Relaxed surfaces of In3Au7Pd8 (Cmmm)

Miller indices refer to the conventional cell with roughly a = 34.5 Å, b = 4.1 Å, c = 4.1 Å. A slab's termination, or an adsorbate's site, needn't be the most stable one. Unless it was free, the lattice is the bulk crystal's, which may come from another functional.

A (911) slab (35 Au, 15 In and 40 Pd atoms), relaxed in r2SCAN+rVV10:
90
Lattice="5.8571 0 0 1.5378 21.652 0 0 0 23.6936" pbc="T T F"
In 1.389 4.361 7.114
In 4.333 9.174 7.121
In 1.421 13.997 7.123
Au 4.349 14.017 7.126
Au 4.32 4.388 7.184
Au 1.405 9.197 7.176
Pd 2.881 16.378 7.246
Pd 5.843 16.367 7.241
Au 1.439 18.78 7.173
Au 4.371 18.774 7.18
Au 2.913 21.231 7.23
Au 5.839 21.229 7.205
Pd 2.849 1.983 7.251
Pd 5.769 1.974 7.252
Pd 2.843 6.764 7.298
Pd 5.807 6.765 7.299
Pd 2.897 11.584 7.278
Pd 5.784 11.583 7.275
Au 1.383 2.592 9.518
In 4.309 2.556 9.494
Pd 2.856 4.975 9.535
Pd 5.779 4.974 9.536
In 1.396 7.403 9.541
Pd 2.864 9.796 9.528
Pd 5.798 9.796 9.527
Au 1.41 12.213 9.524
In 4.342 12.244 9.518
Pd 2.884 14.581 9.467
Pd 5.814 14.591 9.47
Au 1.434 17 9.531
Au 4.359 16.992 9.525
Pd 2.846 0.197 9.56
Pd 5.76 0.203 9.559
Au 4.325 7.407 9.556
Au 2.907 19.456 9.578
Au 5.834 19.462 9.582
In 1.375 0.772 11.828
Pd 2.844 3.192 11.832
Pd 5.782 3.195 11.831
Au 1.391 5.61 11.847
In 4.319 5.61 11.847
Au 4.331 10.415 11.827
Pd 2.879 12.807 11.802
Pd 5.8 12.799 11.801
Au 1.421 15.189 11.788
Au 4.35 15.201 11.801
Au 4.308 0.805 11.867
Pd 2.857 8.026 11.862
Pd 5.794 8.029 11.861
In 1.407 10.449 11.866
Au 2.898 17.684 11.906
Au 5.827 17.672 11.892
Pd 1.44 20.066 11.891
Pd 4.376 20.074 11.892
Au 4.313 3.814 14.138
Pd 2.878 11.018 14.135
Pd 5.793 11.024 14.134
Au 1.412 13.417 14.115
Au 4.342 13.411 14.112
Pd 2.841 1.425 14.167
Pd 5.775 1.424 14.166
In 1.385 3.818 14.153
Pd 2.86 6.247 14.158
Pd 5.782 6.246 14.159
Au 1.398 8.629 14.175
In 4.329 8.664 14.199
Au 2.886 15.873 14.163
Au 5.818 15.881 14.168
Pd 1.435 18.292 14.226
Pd 4.362 18.281 14.223
In 5.835 20.629 14.176
Au 2.909 20.66 14.17
Pd 2.832 4.455 16.394
Pd 5.795 4.457 16.395
Pd 2.87 9.247 16.441
Pd 5.789 9.238 16.442
Pd 1.438 16.495 16.448
Pd 4.392 21.289 16.419
Pd 7.279 21.288 16.416
Au 1.377 2.024 16.518
Au 4.319 6.833 16.51
Au 1.406 11.642 16.463
Au 4.337 11.644 16.489
Au 2.881 14.092 16.52
Au 5.805 14.099 16.514
Pd 4.333 16.505 16.452
In 4.306 2.047 16.572
In 1.392 6.86 16.58
In 2.898 18.876 16.571
Au 5.827 18.856 16.568

A (100) slab (7 Au, 3 In and 8 Pd atoms), relaxed in r2SCAN+rVV10:
18
Lattice="4.1531 0 0 0 4.13 0 0 0 29.5345" pbc="T T F"
Au 0 0 7.178
Au 2.077 2.065 7.202
Pd 2.077 0 9.08
Pd 0 2.065 9.082
In 0 0 10.907
Au 2.077 2.065 10.969
Pd 2.077 0 12.853
Pd 0 2.065 12.854
In 0 0 14.767
Au 2.077 2.065 14.767
Pd 2.077 0 16.681
Pd 0 2.065 16.68
In 0 0 18.627
Au 2.077 2.065 18.566
Pd 2.077 0 20.455
Pd 0 2.065 20.453
Au 2.077 2.065 22.332
Au 0 0 22.356

A (001) slab (21 Au, 9 In and 24 Pd atoms), relaxed in r2SCAN+rVV10 with the first 18 atoms held:
54
Lattice="4.1531 0 0 -2.0766 17.1797 0 0 0 24.665" pbc="T T F"
In 0 0 11.3
Pd 2.077 1.914 11.3
In 0 3.845 11.3
Pd 2.077 5.697 11.3
Au 0 7.597 11.3
Au 2.077 9.582 11.3
Pd 0 11.483 11.3
In 2.077 13.335 11.3
Pd 0 15.266 11.3
Au 2.077 0 13.365
Pd 0 1.911 13.365
Au 2.077 3.808 13.365
Pd 0 5.686 13.365
Au 2.077 7.587 13.365
Au 0 9.593 13.365
Pd 2.077 11.494 13.365
Au 0 13.371 13.365
Pd 2.077 15.269 13.365
In 0 0 7.147
In 0 3.882 7.11
In 2.077 13.298 7.11
Pd 2.077 1.917 7.232
Pd 2.077 5.687 7.218
Au 0 7.606 7.192
Au 2.077 9.574 7.192
Pd 0 11.493 7.218
Pd 0 15.263 7.232
Au 2.077 0 9.244
Pd 0 1.919 9.231
Au 2.077 3.81 9.24
Pd 0 5.684 9.23
Au 2.077 7.587 9.241
Au 0 9.593 9.241
Pd 2.077 11.496 9.23
Au 0 13.369 9.24
Pd 2.077 15.26 9.231
In 0 0 15.439
Pd 2.077 1.926 15.43
Pd 2.077 5.695 15.438
Au 0 7.604 15.428
Au 2.077 9.576 15.428
Pd 0 11.484 15.438
Pd 0 15.253 15.43
In 0 3.857 15.458
In 2.077 13.323 15.458
Pd 0 1.917 17.366
Pd 0 5.708 17.428
Pd 2.077 11.471 17.428
Pd 2.077 15.263 17.366
Au 2.077 0 17.482
Au 2.077 3.82 17.528
Au 2.077 7.599 17.489
Au 0 9.581 17.489
Au 0 13.36 17.528

A (100) slab (7 Au, 3 In and 8 Pd atoms), relaxed in RPBE:
18
Lattice="4.2329 0 0 0 4.2547 0 0 0 29.8979" pbc="T T F"
Au 0 0 7.192
Au 2.116 2.127 7.22
Pd 2.116 0 9.133
Pd 0 2.127 9.131
In 0 0 10.993
Au 2.116 2.127 11.064
Pd 2.116 0 12.991
Pd 0 2.127 12.99
In 0 0 14.949
Au 2.116 2.127 14.949
Pd 2.116 0 16.907
Pd 0 2.127 16.908
Au 2.116 2.127 18.834
In 0 0 18.905
Pd 2.116 0 20.765
Pd 0 2.127 20.767
Au 0 0 22.706
Au 2.116 2.127 22.678

A (100) slab with H added as an adsorbate (14 Au, 1 H, 6 In and 16 Pd atoms), relaxed in RPBE with the first 28 atoms held:
37
Lattice="4.2329 4.2547 0 -4.2329 4.2547 0 0 0 29.8979" pbc="T T F"
Au 0 0 5.942
Au 0 4.255 5.942
Au -2.116 2.127 5.97
Au 2.116 2.127 5.97
Pd 0 2.127 7.881
Pd -2.116 4.255 7.883
Pd 2.116 4.255 7.883
Pd 0 6.382 7.881
In 0 0 9.743
In 0 4.255 9.743
Au -2.116 2.127 9.814
Au 2.116 2.127 9.814
Pd 0 2.127 11.74
Pd -2.116 4.255 11.741
Pd 2.116 4.255 11.741
Pd 0 6.382 11.74
In 0 0 13.699
Au -2.116 2.127 13.699
Au 2.116 2.127 13.699
In 0 4.255 13.699
Pd 0 2.127 15.658
Pd -2.116 4.255 15.657
Pd 2.116 4.255 15.657
Pd 0 6.382 15.658
Au -2.116 2.127 17.584
Au 2.116 2.127 17.584
In 0 0 17.655
In 0 4.255 17.655
Pd -0.004 2.121 19.523
Pd -2.122 4.251 19.523
Pd 2.113 4.262 19.519
Pd 0.008 6.378 19.521
Au 2.122 2.132 21.415
Au 4.224 4.246 21.459
Au 0.061 4.315 21.508
Au 2.114 6.379 21.482
H -1.006 3.236 22.347

A (100) slab with H added as an adsorbate (14 Au, 1 H, 6 In and 16 Pd atoms), relaxed in RPBE with the first 28 atoms held:
37
Lattice="4.2329 4.2547 0 -4.2329 4.2547 0 0 0 29.8979" pbc="T T F"
Au 0 0 5.942
Au 0 4.255 5.942
Au -2.116 2.127 5.97
Au 2.116 2.127 5.97
Pd 0 2.127 7.881
Pd -2.116 4.255 7.883
Pd 2.116 4.255 7.883
Pd 0 6.382 7.881
In 0 0 9.743
In 0 4.255 9.743
Au -2.116 2.127 9.814
Au 2.116 2.127 9.814
Pd 0 2.127 11.74
Pd -2.116 4.255 11.741
Pd 2.116 4.255 11.741
Pd 0 6.382 11.74
In 0 0 13.699
Au -2.116 2.127 13.699
Au 2.116 2.127 13.699
In 0 4.255 13.699
Pd 0 2.127 15.658
Pd -2.116 4.255 15.657
Pd 2.116 4.255 15.657
Pd 0 6.382 15.658
Au -2.116 2.127 17.584
Au 2.116 2.127 17.584
In 0 0 17.655
In 0 4.255 17.655
Pd 0 2.117 19.521
Pd -2.128 4.255 19.522
Pd 2.128 4.255 19.522
Pd 0 6.392 19.521
Au -2.116 2.127 21.41
Au 2.116 2.127 21.41
Au 0 4.255 21.437
Au 0 0 21.585
H 0 0 23.175
